Relaxed structures from a DFT study of O at the Σ11 (113)[1-10] symmetric tilt grain boundary in fcc Al

They can include metastable forms and reference structures, such as a clean host or a free molecule. Learned potentials proposed many of the starting structures, and made any amorphous part.

A periodic cell (Al154O), relaxed in r2SCAN with the first 21 atoms held:
155
Lattice="9.8863 4.6841 0 0 9.3683 0 0 0 26.8784" pbc="T T T"
Al 2.118 2.366 0
Al 4.943 2.366 0
Al 0.706 7.05 0
Al 3.531 7.05 0
Al 6.355 7.05 0
Al 9.18 7.05 0
Al 7.768 11.734 0
Al 2.118 4.904 1.335
Al 4.943 4.904 1.335
Al 7.768 4.904 1.335
Al 0.706 9.588 1.335
Al 3.531 9.588 1.335
Al 6.355 9.588 1.335
Al 9.18 9.588 1.335
Al 2.118 4.904 25.543
Al 4.943 4.904 25.543
Al 7.768 4.904 25.543
Al 0.706 9.588 25.543
Al 3.531 9.588 25.543
Al 6.355 9.588 25.543
Al 9.18 9.588 25.543
Al 0.704 2.769 2.462
Al 3.532 2.769 2.461
Al 2.12 7.455 2.463
Al 4.944 7.452 2.461
Al 7.768 7.453 2.46
Al 6.356 12.138 2.459
Al 9.181 12.138 2.463
Al 0.706 5.33 3.714
Al 3.53 5.331 3.711
Al 6.355 5.328 3.71
Al 9.179 5.329 3.711
Al 2.121 10.013 3.711
Al 4.943 10.014 3.709
Al 7.768 10.013 3.711
Al 2.12 3.193 4.891
Al 4.945 3.195 4.889
Al 0.706 7.877 4.891
Al 3.532 7.877 4.889
Al 6.358 7.88 4.891
Al 9.181 7.877 4.891
Al 7.77 12.562 4.889
Al 0.708 1.061 6.117
Al 2.119 5.747 6.117
Al 4.945 5.749 6.116
Al 7.768 5.746 6.115
Al 3.533 10.432 6.115
Al 6.358 10.431 6.115
Al 9.18 10.43 6.117
Al 0.705 3.616 7.302
Al 3.532 3.614 7.3
Al 6.355 3.615 7.301
Al 2.117 8.298 7.298
Al 4.942 8.3 7.3
Al 7.767 8.3 7.301
Al 9.179 12.978 7.296
Al 2.118 1.481 8.525
Al 0.706 6.169 8.53
Al 3.532 6.169 8.524
Al 6.355 6.168 8.527
Al 9.178 6.168 8.525
Al 7.768 10.85 8.525
Al 4.944 10.853 8.523
Al 2.122 4.034 9.706
Al 4.947 4.033 9.708
Al 7.765 4.031 9.704
Al 0.71 8.715 9.699
Al 3.534 8.716 9.703
Al 6.353 8.719 9.71
Al 9.179 8.718 9.709
Al 0.711 1.914 10.949
Al 7.768 6.595 10.95
Al 3.53 1.908 10.952
Al 2.127 6.594 10.955
Al 4.95 6.589 10.952
Al 6.351 11.273 10.953
Al 9.177 11.277 10.956
Al 0.705 4.46 12.083
Al 3.537 4.455 12.085
Al 6.366 4.455 12.097
Al 9.193 4.465 12.075
Al 4.931 9.14 12.094
Al 7.758 9.139 12.088
Al 2.104 9.15 12.078
Al 2.142 2.344 13.405
Al 0.717 6.968 13.398
Al 3.554 6.971 13.41
Al 6.36 6.996 13.414
Al 9.18 7.033 13.413
Al 4.956 11.68 13.413
Al 7.76 11.657 13.412
Al 9.017 4.446 14.688
Al 2.315 9.121 14.688
Al 0.725 4.497 14.752
Al 3.531 4.475 14.761
Al 6.299 4.458 14.766
Al 5.033 9.143 14.762
Al 7.805 9.162 14.765
O 0.723 9.561 15.544
Al 3.57 1.937 15.894
Al 0.716 2.034 15.897
Al 2.145 6.601 15.905
Al 4.96 6.603 15.903
Al 7.761 6.62 15.899
Al 6.365 11.285 15.901
Al 9.179 11.285 15.906
Al 4.949 4.044 17.166
Al 7.762 4.033 17.167
Al 2.134 4.066 17.161
Al 0.721 8.684 17.218
Al 3.564 8.719 17.163
Al 6.381 8.73 17.165
Al 9.193 8.752 17.163
Al 2.131 1.498 18.336
Al 3.55 6.174 18.348
Al 6.373 6.18 18.343
Al 9.191 6.181 18.338
Al 4.95 10.863 18.34
Al 7.771 10.862 18.349
Al 0.718 6.173 18.351
Al 0.715 3.621 19.572
Al 3.538 3.622 19.567
Al 6.361 3.62 19.568
Al 2.134 8.299 19.585
Al 4.959 8.304 19.571
Al 7.781 8.307 19.57
Al 9.185 12.982 19.579
Al 0.714 1.066 20.763
Al 2.128 5.748 20.762
Al 7.779 5.749 20.753
Al 4.954 5.754 20.757
Al 3.542 10.434 20.755
Al 6.365 10.435 20.759
Al 9.19 10.434 20.763
Al 2.123 3.19 21.985
Al 4.948 3.195 21.987
Al 0.71 7.875 21.992
Al 3.539 7.878 21.987
Al 6.361 7.88 21.985
Al 9.185 7.874 21.983
Al 7.77 12.564 21.988
Al 0.709 5.326 23.162
Al 3.534 5.327 23.164
Al 6.358 5.332 23.165
Al 9.183 5.33 23.16
Al 2.121 10.014 23.164
Al 4.944 10.016 23.164
Al 7.768 10.012 23.161
Al 0.708 2.767 24.415
Al 3.529 2.768 24.416
Al 2.122 7.45 24.414
Al 4.949 7.451 24.417
Al 7.771 7.452 24.416
Al 6.357 12.137 24.417
Al 9.179 12.135 24.41

A periodic cell (Al154O), relaxed in r2SCAN with the first 21 atoms held:
155
Lattice="9.8863 4.6841 0 0 9.3683 0 0 0 26.8784" pbc="T T T"
Al 2.118 2.366 0
Al 4.943 2.366 0
Al 0.706 7.05 0
Al 3.531 7.05 0
Al 6.355 7.05 0
Al 9.18 7.05 0
Al 7.768 11.734 0
Al 2.118 4.904 1.335
Al 4.943 4.904 1.335
Al 7.768 4.904 1.335
Al 0.706 9.588 1.335
Al 3.531 9.588 1.335
Al 6.355 9.588 1.335
Al 9.18 9.588 1.335
Al 2.118 4.904 25.543
Al 4.943 4.904 25.543
Al 7.768 4.904 25.543
Al 0.706 9.588 25.543
Al 3.531 9.588 25.543
Al 6.355 9.588 25.543
Al 9.18 9.588 25.543
Al 0.707 2.772 2.459
Al 3.527 2.77 2.46
Al 2.118 7.458 2.465
Al 4.943 7.458 2.462
Al 7.767 7.457 2.461
Al 6.355 12.142 2.46
Al 9.181 12.14 2.462
Al 0.704 5.338 3.712
Al 3.528 5.336 3.711
Al 6.356 5.334 3.709
Al 9.181 5.336 3.709
Al 2.117 10.02 3.71
Al 4.941 10.021 3.711
Al 7.763 10.022 3.709
Al 2.117 3.203 4.887
Al 4.943 3.203 4.888
Al 0.705 7.89 4.891
Al 3.529 7.89 4.89
Al 6.353 7.891 4.891
Al 9.176 7.887 4.884
Al 7.771 12.573 4.885
Al 0.706 1.076 6.112
Al 2.116 5.763 6.113
Al 4.943 5.762 6.112
Al 7.768 5.759 6.113
Al 3.528 10.443 6.114
Al 6.356 10.445 6.111
Al 9.18 10.446 6.112
Al 0.695 3.63 7.294
Al 3.53 3.63 7.292
Al 6.357 3.629 7.294
Al 2.112 8.318 7.305
Al 4.939 8.319 7.304
Al 7.764 8.317 7.3
Al 9.177 13 7.301
Al 2.113 1.499 8.524
Al 0.702 6.189 8.521
Al 3.526 6.194 8.517
Al 6.354 6.188 8.52
Al 9.171 6.187 8.519
Al 4.941 10.87 8.521
Al 7.77 10.872 8.518
Al 2.103 4.06 9.679
Al 4.949 4.058 9.68
Al 7.768 4.054 9.715
Al 0.701 8.744 9.713
Al 3.527 8.747 9.716
Al 6.355 8.741 9.713
Al 9.172 8.74 9.711
Al 0.678 1.927 10.929
Al 3.533 1.955 10.937
Al 2.106 6.632 10.943
Al 4.948 6.628 10.941
Al 6.377 11.296 10.927
Al 7.754 6.604 10.959
Al 9.188 11.293 10.956
Al 3.523 4.541 11.992
Al 0.721 4.468 12.105
Al 6.319 4.464 12.101
Al 9.164 4.473 12.097
Al 2.117 9.171 12.103
Al 4.932 9.167 12.103
Al 7.767 9.162 12.097
Al 1.997 2.274 13.36
Al 0.73 7.01 13.428
Al 3.54 7.009 13.416
Al 6.351 7.005 13.426
Al 9.141 6.996 13.426
Al 5.098 11.617 13.365
Al 7.829 11.687 13.427
O 3.552 2.663 14.334
Al 3.548 4.536 14.728
Al 9.188 4.446 14.771
Al 0.707 4.47 14.782
Al 6.403 4.472 14.776
Al 2.116 9.109 14.789
Al 4.988 9.11 14.789
Al 7.805 9.13 14.772
Al 0.701 1.89 15.913
Al 2.135 6.6 15.914
Al 4.959 6.599 15.913
Al 7.783 6.591 15.908
Al 6.394 11.258 15.915
Al 9.201 11.276 15.909
Al 3.547 1.835 16.023
Al 2.143 4.021 17.149
Al 4.953 4.022 17.148
Al 7.778 4.026 17.167
Al 0.713 8.707 17.172
Al 3.547 8.697 17.182
Al 6.383 8.703 17.17
Al 9.206 8.711 17.169
Al 0.726 6.162 18.341
Al 3.545 6.155 18.348
Al 6.367 6.162 18.34
Al 9.19 6.16 18.344
Al 7.79 10.844 18.347
Al 2.122 1.466 18.367
Al 4.968 10.836 18.37
Al 0.721 3.603 19.569
Al 3.54 3.602 19.577
Al 6.367 3.604 19.568
Al 2.13 8.284 19.58
Al 4.955 8.284 19.578
Al 7.78 8.289 19.575
Al 9.191 12.97 19.576
Al 0.712 1.055 20.766
Al 2.128 5.732 20.757
Al 4.953 5.735 20.758
Al 7.777 5.74 20.761
Al 3.539 10.418 20.769
Al 6.368 10.42 20.764
Al 9.19 10.425 20.759
Al 2.124 3.184 21.985
Al 4.949 3.184 21.987
Al 0.711 7.866 21.984
Al 3.538 7.865 21.985
Al 6.362 7.866 21.987
Al 9.185 7.87 21.989
Al 7.772 12.553 21.986
Al 0.71 5.32 23.164
Al 3.534 5.322 23.162
Al 6.354 5.323 23.162
Al 9.18 5.324 23.165
Al 2.118 10.008 23.161
Al 4.947 10.005 23.164
Al 7.774 10.005 23.165
Al 0.708 2.765 24.417
Al 3.534 2.767 24.415
Al 2.122 7.446 24.411
Al 4.946 7.447 24.413
Al 7.769 7.448 24.416
Al 6.357 12.134 24.417
Al 9.182 12.131 24.414

A periodic cell (Al154O), relaxed in r2SCAN with the first 21 atoms held:
155
Lattice="9.8863 4.6841 0 0 9.3683 0 0 0 26.8784" pbc="T T T"
Al 2.118 2.366 0
Al 4.943 2.366 0
Al 0.706 7.05 0
Al 3.531 7.05 0
Al 6.355 7.05 0
Al 9.18 7.05 0
Al 7.768 11.734 0
Al 2.118 4.904 1.335
Al 4.943 4.904 1.335
Al 7.768 4.904 1.335
Al 0.706 9.588 1.335
Al 3.531 9.588 1.335
Al 6.355 9.588 1.335
Al 9.18 9.588 1.335
Al 2.118 4.904 25.543
Al 4.943 4.904 25.543
Al 7.768 4.904 25.543
Al 0.706 9.588 25.543
Al 3.531 9.588 25.543
Al 6.355 9.588 25.543
Al 9.18 9.588 25.543
Al 0.706 2.769 2.464
Al 3.531 2.772 2.464
Al 2.121 7.452 2.462
Al 4.944 7.454 2.461
Al 7.769 7.454 2.462
Al 6.355 12.137 2.461
Al 9.181 12.138 2.461
Al 0.706 5.332 3.711
Al 3.53 5.33 3.714
Al 6.355 5.331 3.713
Al 9.179 5.332 3.711
Al 2.117 10.017 3.711
Al 4.944 10.014 3.712
Al 7.77 10.014 3.711
Al 2.118 3.197 4.889
Al 4.942 3.197 4.891
Al 0.705 7.881 4.889
Al 3.532 7.88 4.89
Al 6.357 7.88 4.889
Al 9.182 7.881 4.889
Al 7.768 12.564 4.892
Al 0.705 1.069 6.115
Al 2.117 5.751 6.118
Al 4.945 5.751 6.118
Al 7.769 5.752 6.114
Al 3.531 10.435 6.114
Al 6.357 10.435 6.117
Al 9.182 10.432 6.116
Al 0.705 3.62 7.3
Al 3.53 3.618 7.296
Al 6.352 3.621 7.304
Al 2.118 8.301 7.302
Al 4.943 8.304 7.303
Al 7.766 8.302 7.296
Al 9.179 12.987 7.303
Al 2.117 1.487 8.524
Al 0.707 6.171 8.533
Al 3.53 6.171 8.525
Al 6.355 6.172 8.525
Al 9.18 6.172 8.525
Al 4.943 10.858 8.526
Al 7.765 10.857 8.526
Al 2.126 4.04 9.697
Al 4.944 4.041 9.714
Al 7.765 4.038 9.706
Al 0.706 8.711 9.71
Al 3.533 8.72 9.706
Al 6.354 8.725 9.714
Al 9.172 8.723 9.698
Al 0.705 1.897 10.939
Al 3.537 1.926 10.948
Al 7.759 6.61 10.948
Al 2.124 6.593 10.968
Al 4.94 6.599 10.958
Al 6.356 11.284 10.958
Al 9.175 11.272 10.969
Al 0.702 4.402 12.038
Al 3.518 4.471 12.112
Al 6.351 4.471 12.096
Al 9.157 4.49 12.073
Al 2.136 9.171 12.069
Al 4.939 9.153 12.095
Al 7.767 9.152 12.106
Al 0.712 7.146 13.293
Al 2.136 2.281 13.417
Al 3.598 7.026 13.418
Al 6.381 7.001 13.427
Al 9.186 6.968 13.419
Al 4.941 11.684 13.431
Al 7.73 11.71 13.419
Al 0.733 4.277 14.749
Al 3.585 4.432 14.783
Al 6.366 4.469 14.771
Al 9.181 4.469 14.759
Al 7.76 9.115 14.781
Al 2.166 9.154 14.757
Al 4.982 9.151 14.774
O 0.729 6.14 14.865
Al 0.724 1.854 15.928
Al 3.546 1.893 15.915
Al 2.224 6.608 15.94
Al 4.987 6.603 15.915
Al 7.789 6.58 15.915
Al 6.354 11.283 15.915
Al 9.116 11.294 15.934
Al 2.146 4.025 17.147
Al 4.966 4.033 17.177
Al 7.775 4.037 17.17
Al 0.724 8.702 17.158
Al 3.563 8.725 17.167
Al 6.372 8.719 17.176
Al 9.189 8.71 17.154
Al 2.136 1.486 18.34
Al 0.72 6.169 18.329
Al 9.197 6.167 18.34
Al 3.565 6.171 18.358
Al 6.377 6.174 18.352
Al 4.955 10.86 18.352
Al 7.769 10.853 18.357
Al 0.716 3.623 19.555
Al 3.542 3.615 19.574
Al 6.363 3.619 19.58
Al 2.131 8.301 19.569
Al 4.962 8.305 19.578
Al 7.786 8.299 19.569
Al 9.192 12.985 19.573
Al 0.72 1.067 20.755
Al 2.129 5.747 20.755
Al 4.957 5.747 20.763
Al 7.778 5.748 20.76
Al 3.542 10.434 20.762
Al 6.366 10.434 20.763
Al 9.192 10.436 20.754
Al 2.125 3.193 21.982
Al 4.949 3.192 21.987
Al 0.715 7.876 21.983
Al 3.537 7.874 21.987
Al 6.362 7.876 21.985
Al 9.187 7.878 21.979
Al 7.776 12.559 21.986
Al 0.708 5.331 23.162
Al 3.534 5.329 23.164
Al 6.358 5.326 23.165
Al 9.183 5.326 23.165
Al 2.123 10.011 23.165
Al 4.945 10.013 23.165
Al 7.774 10.014 23.161
Al 0.71 2.765 24.412
Al 3.532 2.764 24.412
Al 4.944 7.45 24.415
Al 2.121 7.454 24.414
Al 7.773 7.45 24.411
Al 6.36 12.137 24.416
Al 9.183 12.137 24.415

A periodic cell (Al154O), relaxed in r2SCAN with the first 21 atoms held:
155
Lattice="9.8863 4.6841 0 0 9.3683 0 0 0 26.8784" pbc="T T T"
Al 2.118 2.366 0
Al 4.943 2.366 0
Al 0.706 7.05 0
Al 3.531 7.05 0
Al 6.355 7.05 0
Al 9.18 7.05 0
Al 7.768 11.734 0
Al 2.118 4.904 1.335
Al 4.943 4.904 1.335
Al 7.768 4.904 1.335
Al 0.706 9.588 1.335
Al 3.531 9.588 1.335
Al 6.355 9.588 1.335
Al 9.18 9.588 1.335
Al 2.118 4.904 25.543
Al 4.943 4.904 25.543
Al 7.768 4.904 25.543
Al 0.706 9.588 25.543
Al 3.531 9.588 25.543
Al 6.355 9.588 25.543
Al 9.18 9.588 25.543
Al 0.708 2.769 2.465
Al 3.531 2.768 2.464
Al 2.118 7.452 2.462
Al 4.946 7.456 2.464
Al 7.769 7.456 2.462
Al 6.357 12.139 2.464
Al 9.179 12.137 2.462
Al 0.706 5.331 3.714
Al 3.532 5.33 3.711
Al 6.351 5.332 3.712
Al 9.176 5.33 3.706
Al 2.121 10.013 3.703
Al 4.948 10.018 3.707
Al 7.771 10.015 3.712
Al 2.126 3.196 4.887
Al 4.945 3.196 4.895
Al 0.707 7.877 4.886
Al 3.538 7.88 4.886
Al 6.365 7.882 4.896
Al 9.182 7.879 4.894
Al 7.767 12.566 4.894
Al 0.699 1.058 6.099
Al 7.767 5.75 6.123
Al 2.122 5.75 6.115
Al 4.944 5.751 6.125
Al 3.549 10.43 6.097
Al 6.364 10.435 6.121
Al 9.186 10.439 6.122
Al 0.713 3.624 7.304
Al 3.53 3.624 7.302
Al 6.349 3.617 7.313
Al 2.122 8.291 7.294
Al 4.959 8.304 7.305
Al 7.778 8.305 7.313
Al 9.168 12.984 7.305
Al 2.124 1.428 8.431
Al 0.7 6.201 8.533
Al 3.54 6.202 8.53
Al 6.354 6.173 8.544
Al 9.164 6.16 8.534
Al 4.966 10.84 8.537
Al 7.773 10.859 8.541
Al 7.758 4.035 9.727
Al 4.957 4.052 9.74
Al 2.121 4.164 9.715
Al 0.692 8.719 9.722
Al 3.55 8.72 9.726
Al 6.373 8.719 9.732
Al 9.178 8.734 9.746
O 2.122 2.324 10.068
Al 2.124 6.628 10.982
Al 4.946 6.606 10.982
Al 7.743 6.596 10.995
Al 6.387 11.281 10.99
Al 9.186 11.291 10.98
Al 0.601 1.903 11.069
Al 3.642 1.892 11.067
Al 9.161 4.445 12.13
Al 0.686 4.492 12.131
Al 3.556 4.493 12.132
Al 6.36 4.469 12.132
Al 2.117 9.133 12.141
Al 4.966 9.122 12.132
Al 7.769 9.149 12.137
Al 2.129 2.314 13.472
Al 0.723 7.011 13.451
Al 3.543 7.007 13.455
Al 6.364 6.996 13.465
Al 9.17 7.009 13.482
Al 4.979 11.696 13.48
Al 7.789 11.685 13.465
Al 0.729 4.465 14.795
Al 3.554 4.465 14.795
Al 6.384 4.471 14.796
Al 9.208 4.472 14.792
Al 2.139 9.147 14.802
Al 4.965 9.153 14.797
Al 7.786 9.155 14.801
Al 0.72 1.918 15.921
Al 3.549 1.915 15.923
Al 2.137 6.601 15.915
Al 4.958 6.603 15.922
Al 7.782 6.605 15.931
Al 6.378 11.287 15.93
Al 9.198 11.287 15.92
Al 2.135 4.038 17.175
Al 4.962 4.041 17.176
Al 7.786 4.04 17.176
Al 0.72 8.724 17.172
Al 3.551 8.723 17.172
Al 6.372 8.725 17.179
Al 9.197 8.725 17.176
Al 0.719 6.172 18.349
Al 2.131 1.489 18.35
Al 3.543 6.173 18.351
Al 6.367 6.177 18.354
Al 9.194 6.177 18.353
Al 4.956 10.86 18.354
Al 7.782 10.858 18.355
Al 0.716 3.618 19.576
Al 3.542 3.62 19.576
Al 6.365 3.619 19.577
Al 2.13 8.301 19.576
Al 4.954 8.3 19.578
Al 7.778 8.305 19.581
Al 9.19 12.986 19.578
Al 0.715 1.065 20.761
Al 2.129 5.746 20.76
Al 4.951 5.747 20.761
Al 7.777 5.751 20.763
Al 3.542 10.435 20.764
Al 6.365 10.437 20.763
Al 9.19 10.431 20.761
Al 2.125 3.193 21.987
Al 4.948 3.193 21.987
Al 0.713 7.878 21.989
Al 3.539 7.877 21.988
Al 6.363 7.876 21.989
Al 9.186 7.877 21.988
Al 7.774 12.561 21.989
Al 0.71 5.328 23.162
Al 3.534 5.329 23.16
Al 6.358 5.328 23.165
Al 9.183 5.329 23.163
Al 2.123 10.013 23.164
Al 4.947 10.014 23.166
Al 7.772 10.013 23.163
Al 0.708 2.767 24.416
Al 3.533 2.766 24.416
Al 7.77 7.45 24.417
Al 2.12 7.453 24.417
Al 4.947 7.454 24.415
Al 6.357 12.135 24.418
Al 9.182 12.136 24.417

A periodic cell (Al154O), relaxed in r2SCAN with the first 21 atoms held:
155
Lattice="9.8863 4.6841 0 0 9.3683 0 0 0 26.8784" pbc="T T T"
Al 2.118 2.366 0
Al 4.943 2.366 0
Al 0.706 7.05 0
Al 3.531 7.05 0
Al 6.355 7.05 0
Al 9.18 7.05 0
Al 7.768 11.734 0
Al 2.118 4.904 1.335
Al 4.943 4.904 1.335
Al 7.768 4.904 1.335
Al 0.706 9.588 1.335
Al 3.531 9.588 1.335
Al 6.355 9.588 1.335
Al 9.18 9.588 1.335
Al 2.118 4.904 25.543
Al 4.943 4.904 25.543
Al 7.768 4.904 25.543
Al 0.706 9.588 25.543
Al 3.531 9.588 25.543
Al 6.355 9.588 25.543
Al 9.18 9.588 25.543
Al 0.706 2.768 2.458
Al 3.534 2.768 2.458
Al 2.119 7.454 2.46
Al 4.941 7.455 2.463
Al 7.768 7.453 2.459
Al 6.357 12.138 2.461
Al 9.182 12.139 2.459
Al 0.705 5.333 3.71
Al 3.533 5.328 3.712
Al 6.356 5.329 3.711
Al 9.181 5.33 3.706
Al 2.119 10.014 3.711
Al 4.943 10.017 3.713
Al 7.77 10.017 3.705
Al 2.118 3.193 4.885
Al 4.948 3.195 4.887
Al 0.713 7.879 4.889
Al 3.532 7.879 4.895
Al 6.356 7.878 4.887
Al 9.176 7.88 4.882
Al 7.777 12.564 4.882
Al 0.712 1.065 6.117
Al 4.949 5.748 6.114
Al 2.12 5.751 6.109
Al 7.778 5.751 6.11
Al 3.536 10.433 6.123
Al 6.359 10.435 6.117
Al 9.179 10.434 6.107
Al 0.689 3.608 7.285
Al 3.535 3.623 7.297
Al 6.376 3.612 7.285
Al 2.121 8.293 7.309
Al 4.943 8.292 7.311
Al 7.764 8.299 7.295
Al 9.187 12.987 7.296
Al 2.107 1.457 8.533
Al 0.69 6.18 8.522
Al 3.535 6.165 8.519
Al 6.373 6.178 8.522
Al 9.179 6.161 8.526
Al 4.962 10.825 8.537
Al 7.773 10.844 8.525
Al 7.797 4.031 9.711
Al 2.019 4.058 9.657
Al 5.052 4.053 9.656
Al 0.708 8.7 9.72
Al 3.531 8.68 9.722
Al 6.357 8.698 9.723
Al 9.158 8.711 9.714
O 3.536 3.583 10.637
Al 3.537 1.762 11.009
Al 0.693 1.884 10.968
Al 2.106 6.587 10.982
Al 4.961 6.585 10.986
Al 7.779 6.59 10.978
Al 6.372 11.255 10.965
Al 9.174 11.275 10.973
Al 0.686 4.469 12.124
Al 6.375 4.467 12.125
Al 9.178 4.452 12.115
Al 2.105 9.102 12.128
Al 4.958 9.099 12.127
Al 7.77 9.131 12.117
Al 3.52 4.549 12.231
Al 9.198 6.993 13.449
Al 7.773 11.678 13.448
Al 2.13 2.31 13.463
Al 0.707 6.998 13.46
Al 3.545 7.027 13.487
Al 6.382 6.997 13.462
Al 4.954 11.681 13.457
Al 0.729 4.471 14.795
Al 3.552 4.472 14.844
Al 6.38 4.47 14.794
Al 9.201 4.469 14.783
Al 2.138 9.16 14.791
Al 4.972 9.158 14.793
Al 7.791 9.153 14.786
Al 0.724 1.924 15.92
Al 3.546 1.923 15.921
Al 2.132 6.612 15.933
Al 4.964 6.613 15.931
Al 7.788 6.611 15.922
Al 6.377 11.29 15.922
Al 9.195 11.293 15.921
Al 2.13 4.046 17.191
Al 4.969 4.045 17.189
Al 7.789 4.046 17.172
Al 0.722 8.732 17.173
Al 3.552 8.734 17.174
Al 6.377 8.733 17.176
Al 9.197 8.733 17.172
Al 9.194 6.181 18.349
Al 2.131 1.495 18.352
Al 0.717 6.182 18.356
Al 3.545 6.181 18.357
Al 6.371 6.182 18.355
Al 4.96 10.863 18.354
Al 7.783 10.866 18.351
Al 0.713 3.625 19.581
Al 3.542 3.624 19.581
Al 6.369 3.625 19.581
Al 2.131 8.305 19.579
Al 4.957 8.305 19.58
Al 7.779 8.308 19.579
Al 9.191 12.992 19.577
Al 0.714 1.071 20.762
Al 2.127 5.755 20.765
Al 4.954 5.753 20.766
Al 7.777 5.754 20.763
Al 3.543 10.437 20.765
Al 6.366 10.436 20.763
Al 9.189 10.437 20.763
Al 2.123 3.196 21.99
Al 4.951 3.197 21.991
Al 0.714 7.878 21.986
Al 3.539 7.878 21.989
Al 6.363 7.879 21.988
Al 9.186 7.88 21.991
Al 7.775 12.565 21.989
Al 0.708 5.329 23.163
Al 3.534 5.329 23.163
Al 6.359 5.331 23.164
Al 9.183 5.333 23.166
Al 2.121 10.016 23.165
Al 4.948 10.018 23.166
Al 7.772 10.014 23.167
Al 0.71 2.769 24.417
Al 3.534 2.769 24.42
Al 2.121 7.451 24.416
Al 4.948 7.454 24.414
Al 7.771 7.452 24.416
Al 6.359 12.137 24.419
Al 9.184 12.135 24.415

A periodic cell (Al154O), relaxed in r2SCAN with the first 21 atoms held:
155
Lattice="9.8863 4.6841 0 0 9.3683 0 0 0 26.8784" pbc="T T T"
Al 2.118 2.366 0
Al 4.943 2.366 0
Al 0.706 7.05 0
Al 3.531 7.05 0
Al 6.355 7.05 0
Al 9.18 7.05 0
Al 7.768 11.734 0
Al 2.118 4.904 1.335
Al 4.943 4.904 1.335
Al 7.768 4.904 1.335
Al 0.706 9.588 1.335
Al 3.531 9.588 1.335
Al 6.355 9.588 1.335
Al 9.18 9.588 1.335
Al 2.118 4.904 25.543
Al 4.943 4.904 25.543
Al 7.768 4.904 25.543
Al 0.706 9.588 25.543
Al 3.531 9.588 25.543
Al 6.355 9.588 25.543
Al 9.18 9.588 25.543
Al 0.707 2.771 2.462
Al 3.53 2.773 2.465
Al 2.122 7.454 2.464
Al 4.944 7.453 2.463
Al 7.768 7.454 2.459
Al 6.357 12.141 2.458
Al 9.18 12.141 2.464
Al 0.703 5.33 3.71
Al 3.533 5.333 3.709
Al 6.361 5.333 3.705
Al 9.184 5.335 3.712
Al 2.116 10.018 3.717
Al 4.941 10.017 3.711
Al 7.761 10.019 3.706
Al 2.121 3.198 4.899
Al 4.945 3.201 4.893
Al 0.706 7.887 4.885
Al 3.535 7.884 4.886
Al 6.362 7.885 4.888
Al 9.184 7.884 4.894
Al 7.765 12.569 4.885
Al 0.709 1.062 6.126
Al 2.124 5.762 6.108
Al 4.965 5.751 6.101
Al 7.774 5.757 6.114
Al 3.53 10.427 6.128
Al 6.351 10.437 6.114
Al 9.164 10.431 6.102
Al 0.696 3.597 7.313
Al 3.546 3.596 7.314
Al 6.359 3.613 7.303
Al 2.121 8.298 7.297
Al 4.96 8.313 7.301
Al 7.767 8.296 7.305
Al 9.164 13 7.301
Al 2.118 1.442 8.543
Al 0.601 6.2 8.475
Al 3.645 6.196 8.472
Al 6.387 6.168 8.537
Al 9.184 6.153 8.544
Al 4.94 10.835 8.547
Al 7.743 10.85 8.541
O 2.123 5.736 9.441
Al 4.959 4.013 9.72
Al 7.763 4.031 9.733
Al 0.695 8.713 9.747
Al 6.366 8.716 9.735
Al 9.167 8.696 9.724
Al 2.124 3.895 9.761
Al 3.548 8.714 9.751
Al 0.705 1.876 11.001
Al 3.542 1.875 10.999
Al 4.961 6.599 10.997
Al 7.773 6.586 10.986
Al 6.359 11.268 10.986
Al 9.17 11.287 10.994
Al 2.118 6.626 11.095
Al 0.7 4.444 12.14
Al 3.538 4.444 12.138
Al 6.351 4.449 12.123
Al 9.165 4.457 12.133
Al 2.12 9.145 12.146
Al 4.965 9.139 12.134
Al 7.776 9.136 12.125
Al 2.132 2.304 13.466
Al 0.708 7.007 13.487
Al 3.555 7.01 13.484
Al 6.374 6.994 13.456
Al 9.199 6.999 13.456
Al 4.953 11.675 13.458
Al 7.777 11.68 13.459
Al 0.728 4.469 14.793
Al 3.551 4.467 14.794
Al 6.379 4.461 14.792
Al 9.201 4.468 14.799
Al 7.79 9.148 14.793
Al 2.141 9.152 14.809
Al 4.965 9.151 14.8
Al 0.72 1.923 15.921
Al 3.548 1.921 15.921
Al 2.131 6.605 15.936
Al 4.962 6.601 15.931
Al 7.783 6.603 15.924
Al 6.37 11.286 15.925
Al 9.191 11.286 15.93
Al 2.135 4.044 17.175
Al 4.961 4.042 17.175
Al 7.785 4.043 17.178
Al 0.724 8.726 17.182
Al 3.549 8.727 17.183
Al 6.373 8.727 17.176
Al 9.196 8.725 17.177
Al 2.133 1.493 18.352
Al 0.718 6.177 18.355
Al 3.546 6.18 18.356
Al 6.369 6.179 18.353
Al 9.193 6.176 18.352
Al 4.957 10.859 18.355
Al 7.778 10.863 18.354
Al 0.715 3.621 19.578
Al 3.541 3.619 19.58
Al 6.366 3.623 19.58
Al 2.13 8.303 19.581
Al 4.954 8.305 19.58
Al 7.779 8.306 19.577
Al 9.19 12.987 19.58
Al 0.715 1.064 20.762
Al 2.129 5.753 20.764
Al 4.951 5.753 20.764
Al 7.775 5.75 20.761
Al 3.542 10.433 20.763
Al 6.365 10.434 20.761
Al 9.188 10.437 20.764
Al 2.124 3.195 21.989
Al 4.948 3.194 21.991
Al 0.711 7.877 21.989
Al 3.537 7.878 21.989
Al 6.361 7.878 21.989
Al 9.185 7.879 21.988
Al 7.773 12.56 21.99
Al 0.709 5.329 23.165
Al 3.533 5.329 23.165
Al 6.358 5.329 23.166
Al 9.182 5.329 23.163
Al 2.121 10.014 23.164
Al 4.947 10.014 23.164
Al 7.771 10.014 23.165
Al 0.709 2.768 24.418
Al 3.534 2.768 24.419
Al 4.946 7.449 24.415
Al 2.119 7.451 24.415
Al 7.771 7.451 24.417
Al 6.357 12.135 24.416
Al 9.183 12.133 24.415
